Relaxed point defects in CuAl5S4Te4 (P1)

Each is one defect in a periodic cell, named by the atoms that it adds and removes. Nearby atoms may have rearranged, and its site needn't be the most stable one. Unless it was free, the lattice is the bulk crystal's, which may come from another functional.

One S vacancy (Al20Cu4S15Te16, charge +2), loosely relaxed in r2SCAN+rVV10:
55
Lattice="0.0276 11.2314 0.0913 -11.2407 -0.0277 0.0247 5.5822 -5.5127 11.0758" pbc="T T T"
Al -5.594 0.031 0.08
Al -2.446 2.648 0.076
Cu -11.124 5.594 0.077
Al -5.571 5.77 0.097
Al -2.459 8.31 0.076
S -1.095 3.954 1.295
S -9.95 7.041 1.442
S -1.362 9.679 1.451
Te -7.226 4.369 1.601
Te -7.205 9.901 1.617
Te -3.946 1.234 1.695
Te -3.898 6.87 1.737
Al -0.128 8.262 2.723
Al -5.42 2.971 2.996
Al -5.399 8.604 3.041
Al -0.658 3.025 3.24
Te 1.282 -1.131 3.935
Te -7.101 1.336 4.121
Te 1.309 4.456 4.083
S -1.613 1.348 4.25
Te -7.051 6.934 4.185
S -1.426 7.138 4.227
S -4.126 -1.397 4.263
S -4.107 4.246 4.252
Al 2.781 -2.594 5.525
Al -5.313 -0.017 5.58
Al -0.385 0.007 5.61
Cu -2.803 2.827 5.598
Al -5.286 5.593 5.633
Al 2.776 2.942 5.665
Al -0.394 5.777 5.66
Cu -2.79 8.39 5.677
S -1.598 -1.334 6.927
S -4.194 1.406 6.887
S -1.541 4.301 6.921
S -4.133 6.942 6.971
Te 1.187 1.528 7.125
Te 1.27 7.231 7.146
Te -6.764 -1.517 7.199
Te -6.752 4.096 7.246
Al -2.967 0 8.121
Al -3.01 5.444 8.205
Al 2.993 0.206 8.522
Al 3.032 5.864 8.552
Te -1.433 -4.103 9.453
S -4.249 -1.179 9.611
Te -1.476 1.687 9.565
Te 1.375 -1.457 9.732
Te 1.387 4.179 9.695
S -4.232 4.289 9.736
S 4.356 -4.168 9.775
S 4.316 1.442 9.814
Al -2.668 -2.266 10.608
Cu 5.269 5.192 10.821
Al -3.21 2.874 11.139

One S vacancy (Al20Cu4S15Te16, charge -2), loosely relaxed in r2SCAN+rVV10:
55
Lattice="0.0276 11.2314 0.0913 -11.2407 -0.0277 0.0247 5.5822 -5.5127 11.0758" pbc="T T T"
Al -5.646 0.148 0.143
Al -5.618 5.66 0.082
Cu -11.146 11.148 0.117
Al -1.447 3.529 0.259
S -10.082 6.95 1.292
S -9.959 1.424 1.37
S -1.263 9.711 1.409
Te -3.951 1.3 1.638
Te -7.245 4.296 1.584
Te -7.246 9.881 1.589
Te -3.934 6.917 1.682
Al -0.527 2.481 2.479
Al -0.126 8.212 2.664
Al -5.435 2.914 2.951
Al -5.437 8.63 3.013
Te 1.313 -1.233 3.941
Te 1.114 4.297 3.936
Te -7.1 1.334 4.203
S -1.511 1.364 4.247
Te -7.06 6.931 4.174
S -1.416 7.132 4.212
S -4.159 -1.411 4.27
S -4.146 4.175 4.29
Al -0.393 -0.018 5.546
Al 2.775 -2.645 5.58
Al -5.316 -0.03 5.616
Cu -2.795 2.752 5.62
Al 2.652 2.993 5.605
Al -5.297 5.563 5.62
Al -0.384 5.668 5.569
Cu -2.794 8.381 5.655
S -1.53 -1.399 6.893
S -4.117 1.297 6.939
S -1.56 4.294 6.92
S -4.116 6.907 6.944
Te 1.193 1.465 7.122
Te -6.782 -1.517 7.236
Te -6.888 4.224 7.22
Te 1.209 7.206 7.16
Al -2.878 -0.144 8.172
Al -2.948 5.478 8.265
Al 2.983 0.209 8.621
Al 3.047 6.038 8.71
Te -1.534 -3.981 9.538
S -4.164 -1.26 9.631
Te -1.485 1.651 9.58
S 4.305 1.654 9.675
S -4.264 4.317 9.722
Te 1.367 4.283 9.734
S 4.358 -4.028 9.905
Te 1.581 -1.48 9.973
Cu 5.455 -0.032 10.857
Al -3.258 -2.715 11.075
Al -3.281 2.848 11.105
Al 3.131 2.893 11.128

One S vacancy (Al20Cu4S15Te16, charge +1, atomic moments summing to 0.4 μB), loosely relaxed in r2SCAN+rVV10:
55
Lattice="0.0276 11.2314 0.0913 -11.2407 -0.0277 0.0247 5.5822 -5.5127 11.0758" pbc="T T T"
Al -5.623 0.029 0.06
Al -2.435 2.648 0.108
Al -5.676 5.695 0.136
Al -2.457 8.308 0.091
S -1.141 3.984 1.345
S -9.949 7.033 1.451
S -1.35 9.672 1.468
Te -7.215 9.901 1.629
Te -3.963 1.208 1.689
Te -7.28 4.307 1.662
Te -3.933 6.871 1.709
Al -0.122 8.248 2.738
Al -5.442 2.975 2.962
Al -5.414 8.59 3.037
Al -0.808 3.115 3.352
Te 1.291 -1.161 3.966
Te -7.108 1.327 4.122
Te 1.281 4.448 4.096
S -1.586 1.256 4.198
S -4.104 4.231 4.224
Te -7.057 6.912 4.184
S -1.421 7.131 4.248
S -4.154 -1.417 4.279
Cu -2.705 2.821 5.471
Al -8.421 -2.64 5.569
Al -5.319 -0.003 5.58
Al -0.381 -0.02 5.635
Al -5.28 5.569 5.62
Al 2.753 2.924 5.661
Al -0.371 5.788 5.693
Cu -2.796 8.383 5.689
S -4.168 1.46 6.815
S -1.65 -1.314 6.944
S -1.55 4.287 6.898
S -4.138 6.911 6.97
Te 1.183 1.508 7.149
Te -6.74 -1.512 7.222
Te -6.781 4.099 7.236
Te 1.278 7.262 7.176
Al -3.021 0.065 8.131
Al -3.007 5.424 8.228
Al 2.983 0.18 8.559
Al 3.029 5.876 8.575
Te -1.49 -4.167 9.482
S -4.227 -1.169 9.594
Te -1.473 1.728 9.587
S -4.269 4.227 9.706
Te 1.397 4.168 9.707
S 4.366 -4.173 9.803
Te 1.369 -1.477 9.776
S 4.308 1.426 9.836
Al -2.187 -1.806 10.21
Cu 5.267 5.167 10.815
Cu -5.512 0.056 11.14
Al -3.216 2.878 11.151

One S vacancy (Al20Cu4S15Te16, charge -1, atomic moments summing to 0.4 μB), loosely relaxed in r2SCAN+rVV10:
55
Lattice="0.0276 11.2314 0.0913 -11.2407 -0.0277 0.0247 5.5822 -5.5127 11.0758" pbc="T T T"
Al -5.614 0.161 0.135
Al -5.594 5.649 0.098
Al -2.463 8.389 0.073
Cu -11.137 11.13 0.119
Al -1.567 3.357 0.218
S -10.059 6.972 1.31
S -9.952 1.405 1.376
S -1.269 9.713 1.401
Te -3.918 1.327 1.644
Te -7.232 4.296 1.59
Te -7.226 9.897 1.595
Te -3.93 6.898 1.709
Al -0.391 2.543 2.5
Al -0.128 8.233 2.671
Al -5.422 2.93 2.969
Al -5.438 8.621 3.027
Te 1.297 -1.211 3.95
Te 1.152 4.354 3.925
Te -7.094 1.337 4.186
S -1.497 1.437 4.194
Te -7.066 6.928 4.18
S -1.423 7.142 4.208
S -4.152 -1.401 4.259
S -4.143 4.194 4.303
Al -0.437 0.012 5.522
Al 2.758 -2.644 5.57
Al -5.311 -0.022 5.604
Cu -2.799 2.763 5.624
Al 2.67 2.997 5.591
Al -5.3 5.57 5.64
Al -0.404 5.68 5.568
Cu -2.799 8.389 5.658
S -1.558 -1.369 6.894
S -4.132 1.311 6.943
S -1.557 4.297 6.923
S -4.118 6.92 6.956
Te 1.148 1.514 7.096
Te -6.798 -1.5 7.213
Te -6.879 4.191 7.239
Te 1.196 7.208 7.155
Al -2.929 -0.138 8.195
Al -2.948 5.482 8.263
Al 2.924 0.228 8.535
Al 3.034 6.022 8.676
Te -1.519 -3.978 9.535
Te -1.48 1.62 9.587
S -4.218 -1.305 9.674
S 4.268 1.537 9.747
S -4.252 4.31 9.723
Te 1.375 4.274 9.735
S 4.384 -4.054 9.866
Te 1.591 -1.493 9.931
Cu -5.749 -0.098 10.921
Al -3.221 -2.736 11.094
Al -3.251 2.863 11.112

One Te vacancy (Al20Cu4S16Te15, charge +2), loosely relaxed in r2SCAN+rVV10:
55
Lattice="0.0276 11.2314 0.0913 -11.2407 -0.0277 0.0247 5.5822 -5.5127 11.0758" pbc="T T T"
Al -5.726 0.143 0.094
Al -2.468 2.776 0.072
Cu -0.032 5.61 0.113
S -1.319 4.123 1.396
S -9.952 7.027 1.42
S -1.208 9.737 1.36
S -9.984 1.392 1.455
Te -3.868 1.187 1.631
Te -7.231 9.9 1.636
Te -3.865 6.901 1.752
Al -0.171 2.667 2.684
Al -0.091 8.291 2.698
Al -5.44 8.602 3.047
Al -4.7 2.56 3.664
Te 1.386 4.421 3.932
Te 1.311 -1.146 3.986
Te -6.99 1.442 4.063
Te -7.051 6.845 4.124
S -1.466 1.522 4.179
S -1.388 7.16 4.202
S -4.147 -1.408 4.254
S -3.94 4.491 4.289
Al 2.735 -2.699 5.516
Al -0.432 0.059 5.543
Cu -2.901 2.816 5.547
Al -0.364 5.655 5.517
Al -5.374 -0.092 5.592
Al 2.798 3.019 5.616
Al -5.295 5.646 5.706
Cu -2.773 8.391 5.655
S -1.559 -1.349 6.886
S -4.174 1.293 6.885
S -1.517 4.261 6.89
S -4.085 6.975 7.015
Te 1.206 1.574 7.069
Te 1.189 7.157 7.14
Te -6.817 -1.569 7.189
Te -6.731 4.102 7.284
Al -3.008 -0.2 8.157
Al -2.875 5.484 8.216
Al 2.963 0.222 8.47
Al 3.012 5.878 8.541
Te -1.606 -3.884 9.567
Te -1.629 1.62 9.58
Te 1.271 -1.446 9.691
S -4.328 -1.191 9.749
S -4.22 4.379 9.718
S 4.303 -4.082 9.763
S 4.265 1.459 9.79
Te 1.348 4.256 9.751
Al -3.96 -3.208 10.567
Al 0.239 0.566 10.926
Al 3.173 2.89 11.136
Cu -5.503 5.691 11.147
Al -3.278 2.94 11.16

One Te vacancy (Al20Cu4S16Te15, charge -2), loosely relaxed in r2SCAN+rVV10:
55
Lattice="0.0276 11.2314 0.0913 -11.2407 -0.0277 0.0247 5.5822 -5.5127 11.0758" pbc="T T T"
Cu -0.05 0.02 0.035
Al -2.495 8.375 0.101
Al -5.568 0.484 0.555
Al -2.829 2.877 0.597
S -9.956 1.454 1.33
S -1.191 4.206 1.409
S -9.934 7.031 1.365
S -1.268 9.685 1.429
Te -7.066 4.137 1.535
Te -7.243 9.87 1.59
Te -3.963 6.851 1.702
Al -4.871 2.648 2.295
Al -0.093 2.686 2.634
Al -0.074 8.249 2.692
Al -5.465 8.592 2.989
Te 1.341 -1.193 3.987
Te -6.874 1.377 4.028
Te 1.387 4.402 4.035
S -1.435 1.499 4.068
S -4.129 -1.399 4.154
S -4.154 4.049 4.166
Te -7.036 6.882 4.178
S -1.368 7.11 4.186
Al -5.303 -0.044 5.526
Al -0.408 0.094 5.489
Cu -2.799 2.778 5.547
Al -5.227 5.438 5.539
Al 2.784 -2.696 5.576
Al -8.307 2.911 5.595
Al -0.374 5.643 5.566
Cu -2.763 8.391 5.588
S -1.57 -1.307 6.821
S -4.096 6.878 6.841
S -4.122 1.297 6.863
S -1.563 4.275 6.9
Te 1.248 1.601 7.053
Te -6.775 -1.525 7.209
Te 1.194 7.162 7.152
Te -6.808 4.208 7.313
Al -2.962 -0.128 8.169
Al -2.944 5.503 8.238
Al 2.963 0.227 8.529
Al 2.901 5.908 8.762
Te -1.545 1.681 9.516
Te -1.528 -4.036 9.561
Te 1.317 -1.401 9.684
S -4.259 -1.245 9.669
S 4.265 1.492 9.813
S -4.29 4.417 9.756
Te 1.26 4.315 9.969
S 3.93 -4.055 10.169
Al -3.211 -2.694 11.024
Cu -5.58 0.037 11.116
Al -0.109 0.225 11.13
Al -3.247 2.945 11.092

One Te vacancy (Al20Cu4S16Te15, charge +1, atomic moments summing to 0.4 μB), loosely relaxed in r2SCAN+rVV10:
55
Lattice="0.0276 11.2314 0.0913 -11.2407 -0.0277 0.0247 5.5822 -5.5127 11.0758" pbc="T T T"
Al -5.737 0.155 0.098
Al -2.487 2.781 0.073
Cu -0.019 5.602 0.11
Al -2.433 8.352 0.134
S -1.31 4.11 1.399
S -9.95 7.021 1.425
S -1.184 9.735 1.351
S -9.965 1.401 1.468
Te -3.864 1.164 1.646
Te -7.237 9.887 1.628
Te -3.891 6.869 1.786
Al -0.167 2.658 2.683
Al -0.085 8.288 2.696
Al -5.428 8.585 3.02
Al -4.681 2.531 3.698
Te 1.383 4.414 3.934
Te 1.313 -1.162 3.999
Te -7.001 1.448 4.051
Te -7.057 6.854 4.129
S -1.469 1.521 4.179
S -1.381 7.161 4.206
S -4.168 -1.416 4.258
S -3.959 4.489 4.297
Al 2.743 -2.702 5.542
Al -0.441 0.052 5.541
Al -0.355 5.665 5.517
Al -5.404 -0.103 5.588
Cu -2.898 2.818 5.556
Al 2.785 3.002 5.621
Al -5.312 5.644 5.708
Cu -2.782 8.386 5.653
S -1.583 -1.342 6.882
S -4.19 1.284 6.86
S -1.515 4.271 6.878
S -4.089 6.963 7.018
Te 1.192 1.55 7.063
Te -6.854 -1.53 7.216
Te 1.179 7.159 7.16
Te -6.748 4.093 7.295
Al -3.015 -0.181 8.176
Al -2.871 5.475 8.224
Al 2.883 0.204 8.583
Al 3.004 5.877 8.564
Te -1.624 -3.881 9.567
Te -1.663 1.62 9.558
Te 1.243 -1.504 9.746
S -4.339 -1.213 9.745
S -4.228 4.378 9.723
S 4.313 -4.089 9.784
S 4.272 1.458 9.817
Te 1.347 4.245 9.786
Al -4.035 -3.265 10.52
Al 0.653 0.982 10.505
Al -3.268 2.908 11.135
Cu -5.477 5.696 11.155

One Te vacancy (Al20Cu4S16Te15, charge -1, atomic moments summing to 0.4 μB), loosely relaxed in r2SCAN+rVV10:
55
Lattice="0.0276 11.2314 0.0913 -11.2407 -0.0277 0.0247 5.5822 -5.5127 11.0758" pbc="T T T"
Cu -0.031 -0.001 0.042
Cu 0.021 5.555 0.058
Al -5.688 5.758 0.071
Al -2.476 8.378 0.122
Al -5.558 0.425 0.404
Al -2.85 2.77 0.471
S -9.969 1.449 1.34
S -1.308 4.123 1.408
S -9.939 7.045 1.366
S -1.269 9.703 1.444
Te -7.097 4.178 1.547
Te -7.204 9.911 1.606
Te -3.95 6.854 1.707
Al -4.983 2.702 2.428
Al -0.131 2.656 2.642
Al -0.069 8.263 2.703
Al -5.435 8.599 3.004
Te 1.345 -1.18 3.993
Te -6.869 1.356 4.029
Te 1.351 4.401 4.011
S -1.457 1.476 4.082
S -4.105 -1.386 4.163
S -4.102 4.067 4.152
Te -7.027 6.898 4.174
S -1.372 7.119 4.183
Al -5.275 -0.046 5.546
Al -0.414 0.086 5.506
Al -5.218 5.452 5.529
Al 2.787 -2.685 5.577
Cu -2.781 2.78 5.562
Al -8.326 2.925 5.569
Al -0.38 5.653 5.56
Cu -2.749 8.401 5.599
S -4.071 6.872 6.841
S -1.572 -1.305 6.852
S -4.124 1.316 6.882
S -1.538 4.267 6.906
Te 1.258 1.611 7.053
Te 1.193 7.164 7.148
Te -6.764 -1.526 7.212
Te -6.782 4.173 7.284
Al -2.972 -0.117 8.19
Al -2.927 5.488 8.232
Al 2.979 0.234 8.532
Al 2.924 5.895 8.686
Te -1.538 1.689 9.529
Te -1.523 -3.99 9.555
Te 1.307 -1.396 9.693
S -4.272 -1.233 9.699
S 4.269 1.497 9.828
S -4.274 4.424 9.755
Te 1.277 4.317 9.93
S 3.964 -4.094 10.112
Al -3.235 -2.687 11.047
Al -3.238 2.959 11.097

One Te vacancy (Al20Cu4S16Te15, charge -3, atomic moments summing to 0.4 μB), relaxed in r2SCAN+rVV10:
55
Lattice="0.0276 11.2314 0.0913 -11.2407 -0.0277 0.0247 5.5822 -5.5127 11.0758" pbc="T T T"
Cu -11.197 5.504 0.076
Al -5.687 5.71 0.08
Al -2.49 8.366 0.081
Cu 0.014 11.227 0.092
Al -5.29 0.632 0.496
Al -2.911 2.666 0.506
S -9.966 1.452 1.333
S -1.287 4.11 1.333
S -9.968 7.034 1.368
S -1.276 9.692 1.418
Te -7.178 9.98 1.511
Te -7.016 4.076 1.56
Te -3.969 6.87 1.708
Al -4.757 2.619 2.464
Al -0.14 2.683 2.602
Al -0.089 8.261 2.695
Al -5.493 8.649 2.949
Te 1.349 -1.185 3.971
Te 1.337 4.404 4.019
Te -6.895 1.421 4.061
S -1.442 1.496 4.083
Te -7.048 6.91 4.149
S -4.157 -1.395 4.175
S -4.113 4.142 4.246
S -1.384 7.138 4.203
Al -5.324 -0.015 5.53
Al -0.406 0.086 5.492
Al 2.779 -2.689 5.572
Cu -2.796 2.78 5.572
Al -8.379 2.887 5.597
Al -5.248 5.5 5.566
Al -0.388 5.659 5.568
Cu -2.802 8.4 5.609
S -1.576 -1.309 6.823
S -4.116 1.291 6.884
S -1.571 4.306 6.919
S -4.145 6.925 6.891
Te 1.192 1.584 7.086
Te -6.792 -1.504 7.209
Te 1.212 7.145 7.153
Te -6.814 4.18 7.268
Al -2.957 -0.135 8.193
Al -2.962 5.532 8.256
Al 2.933 0.231 8.54
Al 2.947 5.857 8.726
Te -1.526 -4.033 9.537
Te -1.558 1.668 9.565
Te 1.3 -1.401 9.673
S -4.25 -1.254 9.695
S -4.292 4.383 9.741
S 4.271 1.468 9.815
Te 1.297 4.258 9.893
S 4.038 -4.081 10.042
Al -3.184 -2.713 11.034
Al -3.231 2.977 11.149

One Al vacancy (Al19Cu4S16Te16, charge -3), loosely relaxed in r2SCAN+rVV10:
55
Lattice="0.0276 11.2314 0.0913 -11.2407 -0.0277 0.0247 5.5822 -5.5127 11.0758" pbc="T T T"
Al -2.518 2.662 0.136
Cu -11.179 5.514 0.09
Al -5.637 5.726 0.096
Al -8.748 8.519 0.144
Cu -11.177 11.138 0.119
S -9.982 1.448 1.343
S -1.291 4.101 1.347
S -9.947 7.036 1.387
S -1.253 9.683 1.41
Te -7.109 10.006 1.465
Te -4.058 1.234 1.559
Te -7.221 4.29 1.55
Te -3.933 6.884 1.707
Al -0.149 2.646 2.633
Al -0.081 8.257 2.688
Al -5.336 2.969 2.892
Al -5.512 8.665 2.913
Te 1.358 -1.194 3.967
Te 1.303 4.417 4.036
Te -7.046 1.355 4.121
S -4.177 -1.448 4.223
S -1.412 1.505 4.159
Te -7.039 6.927 4.174
S -1.38 7.15 4.213
S -4.116 4.216 4.296
Al -5.298 -0.036 5.545
Al -0.38 0.06 5.517
Al 2.769 -2.693 5.581
Cu -2.773 2.782 5.604
Al 2.805 2.977 5.624
Al -5.281 5.582 5.633
Al -0.401 5.69 5.609
Cu -2.787 8.393 5.653
S -1.553 -1.32 6.858
S -4.106 1.289 6.882
S -1.596 4.337 6.931
S -4.13 6.946 6.948
Te 1.191 1.586 7.102
Te -6.801 -1.478 7.196
Te 1.223 7.14 7.174
Te -6.766 4.127 7.261
Al -2.942 -0.14 8.216
Al -2.923 5.593 8.34
Al 2.963 0.264 8.543
Al 2.952 5.778 8.695
Te -1.477 -4.059 9.617
Te -1.53 1.658 9.574
Te 1.352 -1.42 9.682
S -4.259 -1.249 9.705
S -4.26 4.333 9.742
S 4.282 -4.114 9.769
S 4.326 1.454 9.823
Te 1.348 4.235 9.872
Al -3.189 -2.776 10.974
Al 3.117 2.876 11.104

One Al vacancy (Al19Cu4S16Te16, charge -2, atomic moments summing to 0.6 μB), loosely relaxed in r2SCAN+rVV10:
55
Lattice="0.0276 11.2314 0.0913 -11.2407 -0.0277 0.0247 5.5822 -5.5127 11.0758" pbc="T T T"
Al -2.484 2.688 0.105
Cu -11.164 5.523 0.079
Al -5.637 5.723 0.095
Al -8.78 8.505 0.123
Cu -11.178 11.134 0.122
S -9.981 1.438 1.343
S -1.277 4.113 1.338
S -9.946 7.042 1.401
S -1.26 9.687 1.414
Te -7.085 10.025 1.414
Te -4.015 1.239 1.544
Te -7.22 4.284 1.543
Te -3.925 6.859 1.715
Al -0.141 2.654 2.628
Al -0.087 8.263 2.702
Al -5.358 2.958 2.889
Al -5.473 8.655 2.909
Te 1.365 -1.184 3.968
Te 1.3 4.422 4.034
Te -7.052 1.33 4.119
S -1.421 1.513 4.147
S -4.166 -1.431 4.22
Te -7.039 6.953 4.173
S -1.388 7.151 4.216
S -4.127 4.198 4.295
Al -0.384 0.081 5.521
Al 2.762 -2.687 5.595
Al -5.297 -0.034 5.557
Cu -2.769 2.783 5.608
Al 2.808 2.979 5.609
Al -5.282 5.583 5.631
Al -0.408 5.684 5.602
Cu -2.79 8.398 5.652
S -1.557 -1.309 6.853
S -4.114 1.305 6.888
S -1.589 4.324 6.933
S -4.117 6.941 6.95
Te 1.19 1.62 7.112
Te -6.798 -1.48 7.201
Te 1.207 7.135 7.177
Te -6.781 4.135 7.264
Al -2.947 -0.126 8.207
Al -2.931 5.563 8.333
Al 2.958 0.261 8.537
Al 2.938 5.795 8.701
Te -1.536 1.661 9.585
Te -1.468 -4.113 9.68
Te 1.347 -1.427 9.685
S -4.25 -1.254 9.693
S -4.28 4.325 9.733
S 4.295 -4.119 9.757
S 4.323 1.456 9.814
Te 1.317 4.215 9.908
Al -3.203 -2.764 10.99
Al 3.132 2.846 11.131

One interstitial S atom (Al20Cu4S17Te16, charge -2), loosely relaxed in r2SCAN+rVV10:
57
Lattice="0.0276 11.2314 0.0913 -11.2407 -0.0277 0.0247 5.5822 -5.5127 11.0758" pbc="T T T"
Al -2.477 2.774 0.068
Al -8.807 8.412 0.087
Cu 0.037 11.13 0.117
Al -5.675 0.094 0.168
Cu 0.074 5.583 0.17
Al -2.598 8.453 0.258
S -9.894 1.371 1.298
S -1.266 4.108 1.383
Te -7.185 4.253 1.501
S -9.951 7.09 1.5
S -1.337 9.79 1.5
Te -3.936 1.284 1.726
Te -4.064 6.887 1.743
Te -7.283 9.924 1.716
Al 0.039 2.701 2.529
Al -0.162 8.313 2.749
Al -5.466 2.974 3.022
Al -5.519 8.563 3.117
S -1.232 1.641 3.969
Te 1.388 4.442 4.026
Te 1.059 -1.117 4.106
Te -7.02 1.299 4.221
Te -7.153 6.856 4.172
S -1.467 7.091 4.184
S -4.164 -1.477 4.263
S -4.199 4.305 4.276
Cu -2.541 3.095 5.264
Al 2.575 -2.708 5.494
Al -0.412 5.655 5.535
Al -0.983 0.045 5.643
Al -5.179 -0.019 5.734
Al 2.731 2.918 5.674
Al -5.371 5.596 5.694
Cu -2.757 8.395 5.709
S -3.05 1.026 6.17
S -1.499 4.285 6.933
Te -6.842 -1.843 7.036
S -4.102 6.881 6.985
Te 1.083 7.149 7.144
S -1.62 -1.559 7.163
Te 1.334 1.394 7.152
Te -6.854 4.156 7.32
S -5.502 1.004 7.726
Al -3.234 -0.124 8.174
Al -2.925 5.45 8.266
Al 3.571 0.344 8.363
Al 2.884 5.897 8.589
Te -1.481 -4.016 9.553
Te 1.549 -1.322 9.622
Te -1.613 1.594 9.564
S 4.221 -4.193 9.834
S -4.352 -1.303 9.804
Te 1.259 4.19 9.769
S -4.236 4.342 9.775
S 4.188 1.532 10.189
Al -3.211 -2.742 11.036
Al -0.02 0.155 11.072

One interstitial S atom (Al20Cu4S17Te16, charge -1, atomic moments summing to 0.6 μB), loosely relaxed in r2SCAN+rVV10:
57
Lattice="0.0276 11.2314 0.0913 -11.2407 -0.0277 0.0247 5.5822 -5.5127 11.0758" pbc="T T T"
Al -5.682 0.099 0.125
Al -2.454 2.759 0.05
Al -5.554 5.7 0.087
Cu -11.179 11.092 0.143
Cu -11.157 5.576 0.155
Al -2.577 8.454 0.301
S -9.923 1.414 1.289
S -1.248 4.108 1.348
Te -7.198 4.301 1.522
S -9.943 7.065 1.477
S -1.294 9.789 1.519
Te -3.95 1.287 1.682
Te -7.267 9.891 1.659
Te -4.006 6.879 1.824
Al -0.019 2.683 2.567
Al -0.115 8.304 2.758
Al -5.478 2.973 2.99
Al -5.515 8.568 3.109
S -1.367 1.619 3.985
Te 1.365 4.417 4.03
Te 1.106 -1.101 4.086
Te -7.074 1.263 4.082
Te -7.164 6.907 4.229
S -1.422 7.093 4.198
S -4.169 -1.471 4.279
S -4.203 4.251 4.295
Cu -2.576 3.056 5.372
Al 2.635 -2.602 5.559
Al -0.942 0.097 5.635
Al 2.75 2.865 5.62
Al -0.37 5.671 5.562
Al -5.212 0.028 5.654
Al -5.363 5.59 5.676
Cu -2.754 8.373 5.689
S -3.169 0.982 6.378
S -1.421 -1.632 7.05
S -1.487 4.306 6.951
S -4.107 6.885 6.971
Te 1.194 1.453 7.082
Te -6.754 -1.796 7.191
Te 1.184 7.138 7.171
Te -6.839 4.113 7.282
S -6.016 1.077 7.497
Al -2.815 -0.292 8.244
Al -2.936 5.459 8.268
Al 3.256 0.365 8.425
Al 2.937 5.851 8.613
Te -1.515 -3.991 9.551
Te -1.504 1.616 9.605
Te 1.479 -1.357 9.655
S -4.281 -1.212 9.714
S 4.271 -4.192 9.815
Te 1.296 4.177 9.785
S -4.246 4.318 9.75
S 4.13 1.505 10.181
Al -3.232 -2.686 11.036
Al -3.234 2.877 11.138

One interstitial Te atom (Al20Cu4S16Te17, charge -2), loosely relaxed in r2SCAN+rVV10:
57
Lattice="0.0276 11.2314 0.0913 -11.2407 -0.0277 0.0247 5.5822 -5.5127 11.0758" pbc="T T T"
Al -2.482 2.792 0.091
Cu 0.029 11.151 0.116
Al -5.681 0.095 0.177
Cu -11.118 5.515 0.165
Al -2.629 8.479 0.299
S -9.885 1.359 1.302
S -1.252 4.117 1.385
Te -7.191 4.254 1.509
S -9.958 7.08 1.458
S -1.325 9.799 1.502
Te -3.945 1.29 1.738
Te -7.297 9.92 1.703
Te -4.086 6.898 1.792
Al 0.049 2.701 2.518
Al -0.156 8.297 2.729
Al -5.492 2.966 3.035
Al -5.558 8.565 3.12
S -1.199 1.601 3.927
Te 1.392 4.446 4.021
Te 1.11 -1.156 4.074
S -4.134 -1.518 4.23
Te -7.063 1.278 4.19
Te -7.174 6.853 4.174
S -1.46 7.071 4.153
S -4.211 4.248 4.325
Cu -2.515 3.024 5.263
Al 2.604 -2.71 5.52
Al -0.41 5.65 5.527
Al -5.124 -0.041 5.649
Al -0.848 0.021 5.632
Al 2.721 2.91 5.663
Al -5.372 5.608 5.683
Cu -2.719 8.365 5.697
S -2.918 0.932 6.145
S -1.513 4.283 6.915
S -4.104 6.891 6.976
Te -6.847 -1.759 7.056
S -1.515 -1.63 7.133
Te 1.238 1.43 7.128
Te 1.032 7.203 7.132
Te -6.978 4.299 7.3
Te -5.441 1.342 7.789
Al -3.07 -0.211 8.165
Al -2.934 5.448 8.252
Al 3.367 0.341 8.411
Al 2.81 6 8.611
Te -1.482 -4.036 9.552
Te 1.474 -1.37 9.642
Te -1.576 1.596 9.573
S 4.209 -4.158 9.845
S -4.288 -1.33 9.782
Te 1.262 4.212 9.78
S -4.242 4.369 9.781
S 4.022 1.391 10.327
Al -3.191 -2.769 11.045
Al -0.017 0.172 11.112
Al -3.227 2.897 11.136

One interstitial Te atom (Al20Cu4S16Te17, charge -1, atomic moments summing to 0.6 μB), loosely relaxed in r2SCAN+rVV10:
57
Lattice="0.0276 11.2314 0.0913 -11.2407 -0.0277 0.0247 5.5822 -5.5127 11.0758" pbc="T T T"
Al -2.485 2.787 0.064
Cu -11.107 5.51 0.14
Al -5.567 5.689 0.083
Cu 0.047 11.137 0.137
Al -5.694 0.102 0.151
Al -2.605 8.452 0.341
S -9.91 1.407 1.284
S -1.252 4.109 1.357
S -9.949 7.056 1.445
Te -7.213 4.292 1.527
S -1.296 9.785 1.522
Te -3.955 1.286 1.702
Te -7.299 9.903 1.654
Te -4.06 6.882 1.85
Al -0.011 2.68 2.543
Al -0.117 8.284 2.743
Al -5.505 2.959 3.002
Al -5.561 8.579 3.106
S -1.299 1.576 3.955
Te 1.355 4.435 4.001
Te 1.143 -1.153 4.085
Te -7.105 1.256 4.11
S -4.166 -1.493 4.25
Te -7.181 6.897 4.208
S -1.428 7.074 4.174
S -4.21 4.195 4.333
Cu -2.557 2.967 5.371
Al -0.391 5.651 5.55
Al 2.651 -2.649 5.59
Al -5.184 0.005 5.63
Al -0.854 0.021 5.606
Al 2.687 2.868 5.592
Al -5.327 5.637 5.631
Cu -2.722 8.373 5.669
S -3.003 0.872 6.28
S -1.514 4.29 6.937
S -4.106 6.911 6.966
S -1.369 -1.698 7.054
Te 1.176 1.454 7.087
Te -6.789 -1.692 7.154
Te -6.973 4.284 7.197
Te 1.131 7.141 7.166
Te -5.663 1.564 7.695
Al -2.763 -0.326 8.219
Al -2.945 5.465 8.255
Al 3.243 0.384 8.413
Al 2.856 5.931 8.68
Te -1.503 -4.016 9.544
Te 1.434 -1.379 9.636
Te -1.514 1.616 9.596
S -4.25 -1.251 9.685
S 4.248 -4.168 9.845
Te 1.286 4.18 9.812
S -4.259 4.362 9.761
S 3.976 1.329 10.348
Al -3.212 -2.711 11.028
Al -3.25 2.885 11.116
